Relaxed structures from a DFT study of the Ru vacancy at the antiphase boundary on (112) in RuAl (Pm-3m)

They can include metastable forms and reference structures, such as a clean host or a free molecule. Learned potentials proposed many of the starting structures, and made any amorphous part.

A guest at one site (Al80Ru79), relaxed in r2SCAN:
159
Lattice="8.4377 0 0 0 10.334 0 0 -1.3438 24.4593" pbc="T T T"
Al 2.109 1.101 0.574
Al 6.328 1.101 0.574
Ru 2.111 3.684 0.578
Ru 6.327 3.684 0.578
Al 2.108 6.267 0.576
Al 6.329 6.267 0.576
Ru 2.109 8.852 0.577
Ru 6.328 8.852 0.577
Ru 0 1.959 1.797
Ru 4.219 1.959 1.795
Al 0 4.545 1.788
Al 4.219 4.542 1.795
Ru 0 7.128 1.8
Ru 4.219 7.127 1.792
Al 0 9.709 1.795
Al 4.219 9.71 1.79
Ru 2.11 0.235 3.014
Ru 6.328 0.235 3.014
Al 2.111 2.817 3.016
Al 6.327 2.817 3.016
Ru 2.109 5.4 3.015
Ru 6.329 5.4 3.015
Al 2.108 7.984 3.014
Al 6.329 7.984 3.014
Al 0 1.096 4.234
Al 4.219 1.096 4.232
Ru 0 3.679 4.225
Ru 4.219 3.677 4.236
Al 0 6.261 4.236
Al 4.219 6.265 4.223
Ru 0 8.842 4.239
Ru 4.219 8.848 4.227
Ru 2.112 1.956 5.455
Ru 6.326 1.956 5.455
Al 2.106 4.539 5.458
Al 6.332 4.539 5.458
Ru 2.107 7.125 5.451
Ru 6.33 7.125 5.451
Al 2.111 9.709 5.45
Al 6.327 9.709 5.45
Ru 4.219 5.412 6.643
Ru 0 0.22 6.658
Ru 4.219 0.242 6.668
Al 0 2.821 6.656
Al 4.219 2.819 6.692
Ru 0 5.401 6.675
Al 0 7.964 6.705
Al 4.219 7.99 6.668
Al 2.135 1.082 7.906
Al 6.302 1.082 7.906
Ru 2.1 3.672 7.898
Ru 6.338 3.672 7.898
Al 2.105 6.251 7.895
Al 6.333 6.251 7.895
Ru 2.104 8.845 7.88
Ru 6.333 8.845 7.88
Al 4.219 4.551 9.018
Ru 0 1.896 9.08
Al 0 4.497 9.09
Ru 4.219 7.137 9.105
Al 0 9.662 9.082
Al 4.219 9.724 9.068
Ru 4.219 1.977 9.171
Ru 0 7.063 9.2
Al 2.021 2.747 10.29
Al 6.417 2.747 10.29
Al 2.115 7.909 10.253
Al 6.323 7.909 10.253
Ru 2.169 5.312 10.432
Ru 6.269 5.312 10.432
Ru 2.097 0.167 10.459
Ru 6.34 0.167 10.459
Al 0 1.088 11.469
Al 4.219 1.059 11.478
Ru 4.219 3.653 11.493
Al 0 5.877 11.515
Al 4.219 6.269 11.455
Ru 4.219 8.836 11.546
Ru 0 8.77 11.581
Ru 2.066 4.138 12.771
Ru 6.371 4.138 12.771
Ru 2.105 9.243 12.838
Ru 6.333 9.243 12.838
Al 2.096 1.541 12.935
Al 6.341 1.541 12.935
Al 2.085 6.694 12.933
Al 6.352 6.694 12.933
Ru 0 2.436 13.929
Ru 4.219 2.432 13.902
Ru 4.219 7.587 13.934
Ru 0 7.606 13.974
Al 4.219 -0.155 14.132
Al 0 -0.142 14.135
Al 4.219 4.994 14.084
Al 0 4.997 14.186
Ru 2.118 0.638 15.255
Ru 6.32 0.638 15.255
Al 2.107 3.228 15.301
Al 6.331 3.228 15.301
Ru 2.114 5.815 15.274
Ru 6.324 5.815 15.274
Al 2.113 8.386 15.334
Al 6.324 8.386 15.334
Al 0 1.517 16.453
Al 4.219 1.514 16.481
Ru 0 4.08 16.536
Ru 4.219 4.079 16.489
Al 0 6.674 16.493
Al 4.219 6.672 16.489
Ru 4.219 9.247 16.513
Ru 0 9.254 16.516
Al 2.11 -0.228 17.713
Al 6.328 -0.228 17.713
Ru 2.104 2.35 17.716
Ru 6.334 2.35 17.716
Al 2.118 4.936 17.717
Al 6.32 4.936 17.717
Ru 2.11 7.516 17.734
Ru 6.328 7.516 17.734
Ru 0 0.632 18.931
Ru 4.219 0.63 18.937
Al 4.219 3.211 18.928
Ru 0 5.798 18.94
Ru 4.219 5.795 18.941
Al 0 8.382 18.942
Al 4.219 8.378 18.942
Al 0 3.209 18.952
Ru 2.11 -1.088 20.16
Ru 6.328 -1.088 20.16
Al 2.108 1.493 20.156
Al 6.329 1.493 20.156
Ru 2.113 4.075 20.161
Ru 6.325 4.075 20.161
Al 2.11 6.658 20.163
Al 6.328 6.658 20.163
Al 0 -0.229 21.374
Al 4.219 -0.228 21.376
Ru 0 2.352 21.381
Ru 4.219 2.354 21.374
Al 0 4.936 21.376
Al 4.219 4.938 21.38
Ru 0 7.519 21.377
Ru 4.219 7.522 21.378
Ru 2.109 0.628 22.595
Ru 6.329 0.628 22.595
Al 2.111 3.211 22.6
Al 6.326 3.211 22.6
Ru 2.108 5.794 22.597
Ru 6.33 5.794 22.597
Al 2.109 8.378 22.599
Al 6.329 8.378 22.599
Ru 0 -1.098 23.814
Ru 4.219 -1.098 23.814
Al 0 1.485 23.82
Al 4.219 1.486 23.814
Ru 0 4.07 23.813
Ru 4.219 4.069 23.816
Al 0 6.653 23.819
Al 4.219 6.652 23.815

A guest at one site (Al80Ru79), relaxed in r2SCAN:
159
Lattice="8.4377 0 0 0 10.334 0 0 -1.3438 24.4593" pbc="T T T"
Al 2.109 1.098 0.572
Al 6.328 1.097 0.575
Ru 2.109 3.683 0.574
Ru 6.328 3.68 0.578
Al 2.109 6.265 0.574
Al 6.328 6.264 0.574
Ru 2.109 8.847 0.578
Ru 6.328 8.848 0.575
Ru 4.22 1.947 1.794
Ru 8.436 1.947 1.794
Al 0.001 4.533 1.788
Al 4.217 4.533 1.788
Ru 4.22 7.117 1.793
Ru 8.437 7.117 1.793
Al 4.22 9.699 1.79
Al 8.437 9.699 1.79
Ru 2.109 0.219 3.004
Ru 6.328 0.217 3.009
Al 2.109 2.805 2.998
Al 6.328 2.799 3.011
Ru 2.109 5.388 3.011
Ru 6.328 5.385 3.007
Al 2.109 7.968 3.011
Al 6.328 7.969 3.006
Al 4.222 1.067 4.234
Al 8.435 1.067 4.234
Ru 0 3.652 4.219
Ru 4.219 3.652 4.219
Al 0.003 6.239 4.227
Al 4.216 6.239 4.227
Ru 4.221 8.82 4.223
Ru 8.435 8.82 4.223
Ru 2.109 1.938 5.423
Ru 6.328 1.933 5.443
Al 2.109 4.52 5.44
Al 6.328 4.513 5.442
Ru 2.109 7.096 5.442
Ru 6.328 7.098 5.437
Al 2.109 9.692 5.427
Al 6.328 9.687 5.447
Ru 0.009 0.195 6.674
Ru 4.21 0.195 6.674
Al 0.003 2.774 6.656
Al 4.216 2.774 6.656
Ru 4.221 5.364 6.652
Ru 8.435 5.364 6.652
Al 4.229 7.936 6.668
Al 8.427 7.936 6.668
Al 6.328 1.022 7.887
Al 2.109 1.053 7.856
Ru 2.109 3.628 7.862
Ru 6.328 3.634 7.867
Al 2.109 6.198 7.888
Al 6.328 6.204 7.886
Ru 2.109 8.796 7.85
Ru 6.328 8.795 7.868
Ru 0.003 1.885 9.123
Ru 4.216 1.885 9.123
Al 0.002 4.486 9.05
Al 4.217 4.486 9.05
Ru 0.012 7.065 9.132
Ru 4.206 7.065 9.132
Al 4.227 9.636 9.061
Al 8.429 9.636 9.061
Al 2.109 2.735 10.207
Al 6.328 2.674 10.236
Al 6.328 7.839 10.217
Al 2.109 7.941 10.232
Ru 6.328 5.247 10.421
Ru 2.109 5.278 10.417
Ru 6.328 0.08 10.47
Al 0.14 0.893 11.415
Al 4.078 0.893 11.415
Al 0.01 6.096 11.463
Al 4.209 6.096 11.463
Ru 0.01 3.521 11.552
Ru 4.209 3.521 11.552
Ru 4.244 8.703 11.557
Ru 8.413 8.703 11.557
Ru 2.109 9.494 12.675
Ru 6.328 4.142 12.839
Al 6.328 1.558 12.872
Ru 2.109 4.204 12.85
Al 6.328 6.724 12.936
Al 2.109 6.833 12.913
Ru 6.328 9.288 12.867
Al 2.109 1.685 13.025
Ru 4.239 2.495 13.99
Ru 8.418 2.495 13.99
Ru 4.232 7.65 13.978
Ru 8.424 7.65 13.978
Al 0.014 -0.101 14.151
Al 4.205 -0.101 14.151
Al 4.225 5.06 14.166
Al 8.431 5.06 14.166
Ru 2.109 0.713 15.293
Ru 6.328 0.695 15.252
Al 6.328 3.274 15.347
Ru 2.109 5.881 15.26
Ru 6.328 5.86 15.283
Al 2.109 8.472 15.278
Al 2.109 3.291 15.351
Al 6.328 8.438 15.361
Al 4.228 1.543 16.515
Al 8.429 1.543 16.515
Ru 0 4.119 16.531
Ru 4.219 4.119 16.531
Al 0.001 6.712 16.51
Al 4.218 6.712 16.51
Ru 0.007 9.281 16.515
Ru 4.212 9.281 16.515
Al 2.109 -0.192 17.732
Al 6.328 -0.194 17.712
Ru 2.109 2.386 17.743
Ru 6.328 2.383 17.744
Al 2.109 4.981 17.721
Al 6.328 4.974 17.729
Ru 2.109 7.559 17.722
Ru 6.328 7.55 17.749
Al 0.003 8.405 18.949
Al 4.216 8.405 18.949
Ru 4.222 0.651 18.952
Ru 8.434 0.651 18.952
Al 0.001 3.237 18.954
Al 4.217 3.237 18.954
Ru 0 5.822 18.953
Ru 4.219 5.822 18.953
Ru 2.109 -1.068 20.171
Ru 6.328 -1.068 20.166
Al 2.109 1.514 20.166
Al 6.328 1.514 20.17
Ru 2.109 4.101 20.168
Ru 6.328 4.098 20.17
Al 2.109 6.685 20.158
Al 6.328 6.68 20.172
Al 4.22 -0.216 21.385
Al 8.436 -0.216 21.385
Ru 0 2.368 21.384
Ru 4.219 2.368 21.384
Al 4.22 4.952 21.385
Al 8.437 4.952 21.385
Ru 0.001 7.536 21.384
Ru 4.218 7.536 21.384
Ru 2.109 0.637 22.598
Ru 6.328 0.638 22.601
Al 2.109 3.222 22.601
Al 6.328 3.22 22.604
Ru 2.109 5.805 22.597
Ru 6.328 5.805 22.602
Al 2.109 8.387 22.606
Al 6.328 8.388 22.601
Ru 4.22 -1.095 23.817
Ru 8.437 -1.095 23.817
Al -0.001 1.488 23.819
Al 4.22 1.488 23.819
Ru 0 4.072 23.817
Ru 4.219 4.072 23.817
Al 0.001 6.655 23.819
Al 4.218 6.655 23.819

A guest at one site (Al80Ru79), relaxed in r2SCAN:
159
Lattice="8.4377 0 0 0 10.334 0 0 -1.3438 24.4593" pbc="T T T"
Al 2.11 1.101 0.577
Al 6.327 1.101 0.577
Ru 2.111 3.684 0.58
Ru 6.327 3.684 0.58
Al 2.108 6.27 0.576
Al 6.33 6.27 0.576
Ru 2.11 8.853 0.58
Ru 6.327 8.853 0.58
Ru 0 1.966 1.794
Ru 4.219 1.965 1.796
Al 4.219 4.547 1.795
Al 0 4.553 1.785
Ru 0 7.136 1.804
Ru 4.219 7.131 1.799
Al 0 9.715 1.797
Al 4.219 9.717 1.792
Ru 2.111 0.242 3.014
Ru 6.327 0.242 3.014
Al 2.112 2.823 3.021
Al 6.326 2.823 3.021
Ru 2.109 5.41 3.011
Ru 6.329 5.41 3.011
Al 2.107 7.993 3.02
Al 6.33 7.993 3.02
Al 0 1.119 4.22
Al 4.219 1.115 4.233
Ru 0 3.698 4.215
Ru 4.219 3.691 4.23
Al 0 6.28 4.245
Al 4.219 6.273 4.24
Ru 0 8.857 4.235
Ru 4.219 8.86 4.229
Al 2.108 4.561 5.44
Al 6.33 4.561 5.44
Ru 2.101 1.972 5.467
Ru 6.336 1.972 5.467
Ru 2.114 7.139 5.455
Ru 6.324 7.139 5.455
Al 2.116 9.72 5.451
Al 6.322 9.72 5.451
Al 0 2.839 6.646
Ru 0 0.264 6.653
Ru 4.219 0.254 6.654
Al 4.219 2.821 6.671
Ru 0 5.402 6.683
Ru 4.219 5.422 6.67
Al 0 7.99 6.677
Al 4.219 8.003 6.68
Al 2.121 1.098 7.902
Al 6.317 1.098 7.902
Ru 2.101 3.692 7.877
Ru 6.337 3.692 7.877
Al 2.106 6.278 7.901
Al 6.331 6.278 7.901
Ru 2.096 8.882 7.894
Ru 6.341 8.882 7.894
Al 4.219 9.731 9.047
Ru 4.219 1.98 9.135
Al 0 4.557 9.078
Al 4.219 4.56 9.069
Ru 0 7.141 9.128
Ru 4.219 7.137 9.124
Al 0 9.741 9.054
Al 2.062 2.736 10.231
Al 6.376 2.736 10.231
Al 2.107 7.903 10.264
Al 6.331 7.903 10.264
Ru 2.12 0.171 10.456
Ru 6.318 0.171 10.456
Ru 2.097 5.322 10.459
Ru 6.341 5.322 10.459
Al 0 1.186 11.299
Al 4.219 6.267 11.444
Al 4.219 1.113 11.47
Ru 4.219 3.688 11.545
Al 0 6.319 11.453
Ru 0 8.909 11.538
Ru 0 3.705 11.558
Ru 4.219 8.851 11.55
Ru 2.121 4.055 12.839
Ru 6.316 4.055 12.839
Ru 2.112 9.221 12.833
Ru 6.325 9.221 12.833
Al 2.078 1.471 12.92
Al 6.359 1.471 12.92
Al 2.117 6.637 12.943
Al 6.321 6.637 12.943
Ru 0 2.428 13.94
Ru 4.219 2.399 13.917
Ru 0 7.576 13.914
Ru 4.219 7.574 13.937
Al 0 -0.163 14.117
Al 4.219 -0.174 14.135
Al 0 4.998 14.143
Al 4.219 4.992 14.142
Ru 2.107 0.611 15.258
Ru 6.331 0.611 15.258
Al 2.113 3.186 15.332
Al 6.325 3.186 15.332
Ru 2.11 5.776 15.268
Ru 6.327 5.776 15.268
Al 2.108 8.355 15.328
Al 6.33 8.355 15.328
Al 0 1.482 16.489
Al 4.219 1.481 16.486
Ru 0 4.054 16.518
Ru 4.219 4.052 16.517
Al 4.219 6.649 16.493
Al 0 6.651 16.49
Ru 0 9.223 16.508
Ru 4.219 9.22 16.514
Al 2.109 -0.254 17.715
Al 6.329 -0.254 17.715
Ru 2.11 2.322 17.732
Ru 6.327 2.322 17.732
Al 2.109 4.912 17.721
Al 6.329 4.912 17.721
Ru 2.109 7.491 17.731
Ru 6.329 7.491 17.731
Ru 0 0.608 18.941
Ru 4.219 0.607 18.942
Al 0 3.19 18.945
Al 4.219 3.189 18.945
Ru 0 5.776 18.943
Ru 4.219 5.774 18.943
Al 0 8.359 18.941
Al 4.219 8.357 18.943
Ru 2.109 -1.106 20.163
Ru 6.328 -1.106 20.163
Al 2.109 1.475 20.164
Al 6.329 1.475 20.164
Ru 2.11 4.06 20.165
Ru 6.328 4.06 20.165
Al 2.11 6.642 20.164
Al 6.328 6.642 20.164
Al 0 -0.242 21.38
Al 4.219 -0.242 21.379
Ru 0 2.341 21.381
Ru 4.219 2.341 21.381
Al 0 4.926 21.378
Al 4.219 4.925 21.381
Ru 0 7.509 21.381
Ru 4.219 7.509 21.382
Ru 2.109 0.618 22.599
Ru 6.328 0.618 22.599
Al 2.111 3.202 22.603
Al 6.327 3.202 22.603
Ru 2.109 5.786 22.599
Ru 6.329 5.786 22.599
Al 2.109 8.369 22.602
Al 6.329 8.369 22.602
Ru 0 -1.102 23.818
Ru 4.219 -1.102 23.816
Al 0 1.482 23.818
Al 4.219 1.482 23.818
Ru 0 4.067 23.815
Ru 4.219 4.066 23.818
Al 0 6.649 23.822
Al 4.219 6.649 23.82

A guest at one site (Al80Ru79), relaxed in r2SCAN:
159
Lattice="8.4377 0 0 0 10.334 0 0 -1.3438 24.4593" pbc="T T T"
Al 2.119 1.103 0.575
Al 6.319 1.103 0.575
Ru 2.104 3.682 0.58
Ru 6.333 3.682 0.58
Al 2.109 6.277 0.574
Al 6.328 6.277 0.574
Ru 2.1 8.867 0.581
Ru 6.338 8.867 0.581
Ru 4.219 1.961 1.794
Al 0 4.547 1.79
Al 4.219 4.546 1.799
Ru 0 7.13 1.793
Ru 4.219 7.13 1.792
Al 0 9.714 1.788
Al 4.219 9.713 1.78
Ru 2.106 0.241 3.008
Ru 6.332 0.241 3.008
Al 2.118 2.822 3.01
Al 6.32 2.822 3.01
Ru 2.099 5.393 3.005
Ru 6.338 5.393 3.005
Al 2.11 7.981 3.01
Al 6.328 7.981 3.01
Al 0 1.109 4.23
Al 4.219 1.116 4.23
Ru 0 3.69 4.222
Ru 4.219 3.694 4.233
Al 0 6.288 4.226
Al 4.219 6.278 4.219
Ru 0 8.873 4.213
Ru 4.219 8.856 4.225
Ru 2.101 1.975 5.429
Ru 6.337 1.975 5.429
Al 2.111 4.56 5.446
Al 6.326 4.56 5.446
Ru 2.116 7.144 5.445
Ru 6.322 7.144 5.445
Al 2.109 9.725 5.448
Al 6.328 9.725 5.448
Ru 0 0.252 6.663
Ru 4.219 0.256 6.658
Al 0 2.828 6.671
Al 4.219 2.828 6.667
Ru 0 5.424 6.654
Ru 4.219 5.423 6.654
Al 0 7.998 6.66
Al 4.219 8.004 6.666
Al 2.111 1.102 7.889
Al 6.327 1.102 7.889
Ru 2.111 3.695 7.872
Ru 6.327 3.695 7.872
Al 2.107 6.266 7.894
Al 6.33 6.266 7.894
Ru 2.108 8.864 7.872
Ru 6.33 8.864 7.872
Ru 0 1.969 9.123
Ru 4.219 1.971 9.125
Al 0 4.56 9.054
Al 4.219 4.559 9.056
Ru 0 7.135 9.116
Ru 4.219 7.137 9.121
Al 0 9.724 9.063
Al 4.219 9.727 9.056
Al 2.109 2.751 10.249
Al 6.329 2.751 10.249
Al 2.108 7.918 10.248
Al 6.33 7.918 10.248
Ru 2.11 0.17 10.456
Ru 6.328 0.17 10.456
Ru 2.11 5.336 10.455
Ru 6.328 5.336 10.455
Al 0 6.27 11.446
Al 4.219 6.27 11.45
Al 0 1.103 11.451
Al 4.219 1.102 11.451
Ru 0 3.691 11.553
Ru 4.219 3.691 11.552
Ru 0 8.855 11.554
Ru 4.219 8.857 11.552
Ru 2.109 4.062 12.836
Ru 6.328 4.062 12.836
Ru 2.11 9.23 12.837
Ru 6.328 9.23 12.837
Al 2.11 1.482 12.94
Al 6.328 1.482 12.94
Al 2.109 6.65 12.939
Al 6.329 6.65 12.939
Ru 0 2.412 13.933
Ru 4.219 2.414 13.933
Ru 0 7.581 13.935
Ru 4.219 7.581 13.934
Al 0 -0.169 14.14
Al 4.219 -0.167 14.14
Al 0 5 14.138
Al 4.219 5 14.14
Ru 2.109 0.613 15.267
Ru 6.328 0.613 15.267
Al 2.111 3.191 15.334
Al 6.327 3.191 15.334
Ru 2.109 5.78 15.266
Ru 6.329 5.78 15.266
Al 2.109 8.358 15.334
Al 6.328 8.358 15.334
Al 0 1.484 16.494
Al 4.219 1.485 16.494
Ru 0 4.056 16.518
Ru 4.219 4.056 16.518
Al 0 6.651 16.497
Al 4.219 6.651 16.495
Ru 0 9.222 16.518
Ru 4.219 9.223 16.519
Al 2.109 -0.252 17.721
Al 6.328 -0.252 17.721
Ru 2.109 2.325 17.737
Ru 6.328 2.325 17.737
Al 2.109 4.916 17.721
Al 6.329 4.916 17.721
Ru 2.11 7.493 17.736
Ru 6.328 7.493 17.736
Ru 0 0.611 18.945
Ru 4.219 0.609 18.946
Al 0 3.195 18.942
Al 4.219 3.191 18.946
Ru 4.219 5.775 18.948
Al 0 8.359 18.948
Al 4.219 8.359 18.945
Ru 0 5.779 18.951
Ru 2.111 -1.105 20.165
Ru 6.327 -1.105 20.165
Al 2.111 1.474 20.172
Al 6.327 1.474 20.172
Ru 2.109 4.061 20.165
Ru 6.328 4.061 20.165
Al 2.108 6.644 20.168
Al 6.33 6.644 20.168
Al 0 -0.234 21.378
Al 4.219 -0.233 21.385
Ru 0 2.347 21.375
Ru 4.219 2.346 21.382
Al 0 4.93 21.391
Al 4.219 4.926 21.387
Ru 0 7.509 21.382
Ru 4.219 7.513 21.382
Ru 2.102 0.619 22.614
Ru 6.336 0.619 22.614
Al 2.108 3.204 22.601
Al 6.33 3.204 22.601
Ru 2.114 5.785 22.599
Ru 6.323 5.785 22.599
Al 2.111 8.368 22.601
Al 6.326 8.368 22.601
Ru 0 -1.101 23.817
Ru 4.219 -1.108 23.808
Al 0 1.482 23.811
Al 4.219 1.472 23.817
Ru 0 4.049 23.828
Ru 4.219 4.064 23.817
Al 0 6.636 23.818
Al 4.219 6.645 23.823

A guest at one site (Al80Ru79), relaxed in r2SCAN:
159
Lattice="8.4377 0 0 0 10.334 0 0 -1.3438 24.4593" pbc="T T T"
Al 2.109 1.1 0.573
Al 6.328 1.101 0.565
Ru 6.328 3.684 0.577
Al 2.109 6.269 0.575
Al 6.328 6.267 0.583
Ru 2.109 8.852 0.576
Ru 6.328 8.851 0.576
Ru 0.005 1.964 1.791
Ru 4.214 1.964 1.791
Al 4.228 4.545 1.788
Al 8.429 4.545 1.788
Ru 0.009 7.115 1.788
Ru 4.209 7.115 1.788
Al 0 9.705 1.79
Al 4.219 9.705 1.79
Ru 6.328 0.242 3.008
Ru 2.109 0.257 2.998
Al 2.109 2.825 3.018
Al 6.328 2.834 3.013
Ru 2.109 5.407 3.007
Ru 6.328 5.414 3.017
Al 2.109 8.004 3.01
Al 6.328 7.996 3.004
Al 0.001 1.107 4.228
Al 4.218 1.107 4.228
Ru 0.008 3.689 4.21
Ru 4.211 3.689 4.21
Al 4.221 6.276 4.226
Al 8.436 6.276 4.226
Ru 4.225 8.858 4.225
Ru 8.432 8.858 4.225
Ru 6.328 1.972 5.447
Al 2.109 4.551 5.447
Al 6.328 4.552 5.442
Ru 2.109 7.141 5.445
Ru 6.328 7.139 5.445
Al 2.109 9.721 5.435
Al 6.328 9.727 5.44
Ru 2.109 1.968 5.454
Ru 0.001 0.26 6.656
Ru 4.218 0.26 6.656
Al 4.22 2.84 6.664
Al 8.436 2.84 6.664
Ru 4.22 5.426 6.656
Ru 8.437 5.426 6.656
Al 0.002 8.003 6.667
Al 4.217 8.003 6.667
Al 2.109 1.097 7.903
Al 6.328 1.1 7.897
Ru 2.109 3.695 7.873
Ru 6.328 3.695 7.872
Al 2.109 6.267 7.895
Al 6.328 6.265 7.897
Ru 2.109 8.86 7.866
Ru 6.328 8.863 7.87
Ru -0.001 1.973 9.123
Ru 4.219 1.973 9.123
Al 0 4.562 9.055
Al 4.219 4.562 9.055
Ru -0.001 7.139 9.123
Ru 4.219 7.139 9.123
Al 0 9.727 9.056
Al 4.219 9.727 9.056
Al 2.109 7.921 10.247
Al 6.328 7.92 10.249
Al 2.109 2.754 10.251
Al 6.328 2.753 10.251
Ru 2.109 0.171 10.456
Ru 6.328 0.171 10.456
Ru 2.109 5.339 10.456
Ru 6.328 5.339 10.456
Al 0 6.272 11.45
Al 4.219 6.272 11.45
Al -0.001 1.105 11.45
Al 4.22 1.105 11.45
Ru 0 3.692 11.553
Ru 4.219 3.692 11.553
Ru 0 8.859 11.553
Ru 4.219 8.859 11.553
Ru 2.109 4.059 12.836
Ru 6.328 4.059 12.838
Ru 2.109 9.227 12.837
Ru 6.328 9.226 12.837
Al 2.109 1.479 12.941
Al 6.328 1.479 12.94
Al 2.109 6.647 12.939
Al 6.328 6.647 12.94
Ru 0 2.412 13.933
Ru 4.219 2.412 13.933
Ru 0.001 7.579 13.934
Ru 4.218 7.579 13.934
Al 0 -0.169 14.14
Al 4.219 -0.169 14.14
Al 0 4.998 14.14
Al 4.219 4.998 14.14
Ru 2.109 0.611 15.268
Ru 6.328 0.61 15.268
Al 2.109 3.19 15.333
Al 6.328 3.189 15.335
Ru 2.109 5.78 15.268
Ru 6.328 5.778 15.267
Al 2.109 8.356 15.336
Al 6.328 8.355 15.336
Al -0.001 1.484 16.494
Al 4.219 1.484 16.494
Ru 0 4.054 16.52
Ru 4.219 4.054 16.52
Al 0 6.652 16.494
Al 4.219 6.652 16.494
Ru -0.001 9.223 16.518
Ru 4.219 9.223 16.518
Al 2.109 -0.254 17.723
Al 6.328 -0.253 17.72
Ru 2.109 2.325 17.734
Ru 6.328 2.325 17.736
Al 2.109 4.916 17.717
Al 6.328 4.913 17.721
Ru 2.109 7.494 17.741
Ru 6.328 7.49 17.738
Ru 4.22 0.609 18.945
Ru 8.436 0.609 18.945
Ru 0 5.775 18.945
Ru 4.219 5.775 18.945
Al 0.002 8.359 18.948
Al 4.217 8.359 18.948
Al 4.22 3.189 18.952
Al 8.437 3.189 18.952
Ru 2.109 -1.105 20.167
Ru 6.328 -1.102 20.166
Al 2.109 1.484 20.163
Al 6.328 1.484 20.169
Ru 2.109 4.067 20.158
Ru 6.328 4.065 20.166
Al 2.109 6.648 20.175
Al 6.328 6.643 20.172
Al 4.221 -0.243 21.38
Al 8.436 -0.243 21.38
Ru 0.008 2.342 21.396
Ru 4.211 2.342 21.396
Al 0.002 4.927 21.379
Al 4.217 4.927 21.379
Ru 4.224 7.508 21.382
Ru 8.433 7.508 21.382
Ru 2.109 0.621 22.601
Ru 6.328 0.614 22.592
Al 2.109 3.203 22.594
Al 6.328 3.194 22.6
Ru 2.109 5.77 22.611
Ru 6.328 5.786 22.599
Al 2.109 8.357 22.602
Al 6.328 8.366 22.607
Ru 0.01 -1.086 23.82
Ru 4.209 -1.086 23.82
Al 4.228 1.485 23.819
Al 8.429 1.485 23.819
Ru 0.005 4.064 23.818
Ru 4.213 4.064 23.818
Al 0 6.659 23.817
Al 4.219 6.659 23.817
